Relaxed crystal structures

CeGa2H2 (P-3m1), relaxed in r2SCAN:
{"group": "P-3m1", "cell": {"a": 4.233, "c": 4.538}, "sites": [["Ce", "1a", 0, 0, 0], ["Ga", "2d", "1/3", "2/3", 0.4821], ["H", "2d", "1/3", "2/3", 0.0633]]}
